Relaxed structures: R-3 CaMgC2O6(10-14) on P63mc PbI2(0001) [4H polytype]

1 cell of CaMgC2O6(10-14) on 2 of PbI2(0001), with [1-210] along [11-20]; the film is strained by +3.6% and −4.8% in the plane and +0.8% along its normal. The learned potential PET-MAD placed the film on the substrate, for up to three pairs of terminations. DFT then relaxed up to 6 Å on each side of the interface, with the rest of the substrate held and the rest of the film rigid, and the same atoms of each slab alone.

The interface (14 C, 7 Ca, 16 I, 7 Mg, 42 O and 8 Pb atoms), relaxed in r2SCAN+rVV10:
94
Lattice="4.5697 0 0 0 7.915 0 0 0 60.48" pbc="T T F"
I 4.567 2.634 7.159
I 2.283 6.591 7.159
Pb 2.284 1.314 9.044
Pb 4.569 5.272 9.044
I 2.281 3.953 10.922
I 4.566 7.91 10.922
I 2.285 1.319 14.25
I 0 5.277 14.25
Pb 0 2.638 16.132
Pb 2.285 6.596 16.132
I 0 0 18.013
I 2.285 3.957 18.013
I 0 2.638 21.311
I 2.285 6.596 21.311
Pb 2.285 1.319 23.193
Pb 0 5.277 23.193
I 0 0 25.074
I 2.285 3.957 25.074
I 2.307 1.344 28.413
I 4.543 5.285 28.375
Pb 4.568 2.675 30.289
Pb 2.286 6.577 30.253
I 4.526 0.01 32.102
I 2.328 3.986 32.155
O 0.574 2.461 34.724
O 1.712 6.537 34.765
O 4.533 5.281 35.233
O 2.602 1.755 35.298
C 1.242 5.484 35.29
C 1.316 1.725 35.435
Ca 3.703 7.527 35.38
Mg 3.62 3.502 35.508
O 1.978 4.639 35.942
O 0.812 0.899 36.297
O 4.112 3.319 37.48
O 2.958 7.27 37.58
Mg 1.373 0.475 38.221
C 3.625 2.381 38.221
Ca 1.441 4.443 38.24
O 0.397 6.568 38.172
O 2.355 2.269 38.302
C 3.693 6.518 38.315
O 4.378 1.61 38.906
O 3.174 5.688 39.144
O 1.918 0.142 40.202
O 0.639 4.16 40.445
C 1.397 7.239 41.044
Ca 3.681 1.393 41.129
O 2.673 3.538 41.093
Mg 3.681 5.35 41.13
C 1.396 3.456 41.209
O 0.121 7.162 41.159
O 2.15 6.537 41.811
O 0.879 2.635 42.054
O 4.203 4.935 43.087
O 2.924 1.039 43.331
C 3.681 4.117 43.93
O 0.389 0.417 43.978
Mg 1.396 2.229 44.015
O 2.406 4.04 44.044
Ca 1.396 6.186 44.015
C 3.681 0.335 44.095
O 4.435 3.416 44.696
O 3.164 7.429 44.94
O 1.918 1.814 45.973
O 0.639 5.833 46.216
C 1.397 0.996 46.816
O 0.121 0.919 46.93
Ca 3.681 3.065 46.9
O 2.673 5.211 46.864
Mg 3.681 7.023 46.901
C 1.396 5.128 46.98
O 2.15 0.294 47.582
O 0.879 4.308 47.825
O 4.198 6.681 48.88
O 2.992 2.853 49.132
O 0.443 2.195 49.738
C 3.676 5.857 49.711
Ca 1.352 0.017 49.805
C 3.744 2.083 49.816
Mg 1.425 3.989 49.808
O 2.404 5.809 49.849
O 4.41 5.112 50.45
O 3.257 1.14 50.551
O 1.982 3.578 51.735
O 0.813 7.723 52.114
Mg 3.735 0.964 52.521
C 1.473 2.744 52.589
O 0.187 2.71 52.716
Ca 3.677 4.854 52.654
C 1.557 6.889 52.769
O 2.834 7.095 52.806
O 2.211 2.008 53.3
O 1.097 5.842 53.314

The strained slab of R-3 CaMgC2O6(10-14) alone (14 C, 7 Ca, 7 Mg and 42 O atoms), relaxed in r2SCAN+rVV10:
70
Lattice="4.5697 0 0 0 7.915 0 0 0 32" pbc="T T F"
O 0.587 2.47 6.718
O 1.694 6.546 6.715
O 4.53 5.289 7.233
O 2.609 1.757 7.302
C 1.239 5.497 7.262
C 1.321 1.728 7.427
Ca 3.695 7.527 7.364
Mg 3.627 3.504 7.5
O 1.988 4.663 7.916
O 0.811 0.893 8.28
O 4.109 3.327 9.472
O 2.955 7.271 9.562
Mg 1.371 0.481 10.207
C 3.621 2.387 10.21
Ca 1.441 4.454 10.219
O 0.395 6.576 10.166
O 2.351 2.277 10.291
C 3.691 6.524 10.303
O 4.373 1.612 10.893
O 3.17 5.696 11.133
O 1.919 0.152 12.19
O 0.64 4.17 12.434
C 1.397 7.249 13.033
Ca 3.682 1.403 13.117
O 2.674 3.548 13.081
Mg 3.682 5.36 13.118
O 0.121 7.172 13.147
C 1.397 3.466 13.197
O 2.151 6.547 13.799
O 0.88 2.645 14.042
O 4.204 4.945 15.075
O 2.925 1.049 15.319
C 3.682 4.128 15.918
O 0.389 0.427 15.966
Mg 1.397 2.239 16.003
O 2.406 4.05 16.032
Ca 1.397 6.196 16.003
C 3.682 0.345 16.083
O 4.436 3.426 16.684
O 3.164 7.439 16.928
O 1.919 1.824 17.961
O 0.64 5.843 18.204
C 1.397 1.006 18.804
O 0.121 0.929 18.918
Ca 3.682 3.075 18.888
O 2.674 5.221 18.852
Mg 3.682 7.033 18.889
C 1.397 5.138 18.968
O 2.151 0.304 19.57
O 0.88 4.317 19.814
O 4.199 6.691 20.868
O 2.993 2.863 21.12
O 0.444 2.204 21.726
C 3.677 5.867 21.699
Ca 1.353 0.027 21.793
C 3.745 2.093 21.804
Mg 1.425 3.999 21.797
O 2.404 5.819 21.837
O 4.411 5.122 22.438
O 3.258 1.15 22.539
O 1.983 3.587 23.724
O 0.814 7.734 24.102
Mg 3.736 0.974 24.509
C 1.474 2.753 24.577
Ca 3.677 4.864 24.642
O 0.188 2.72 24.704
C 1.558 6.899 24.757
O 2.835 7.105 24.794
O 2.212 2.018 25.288
O 1.098 5.852 25.302
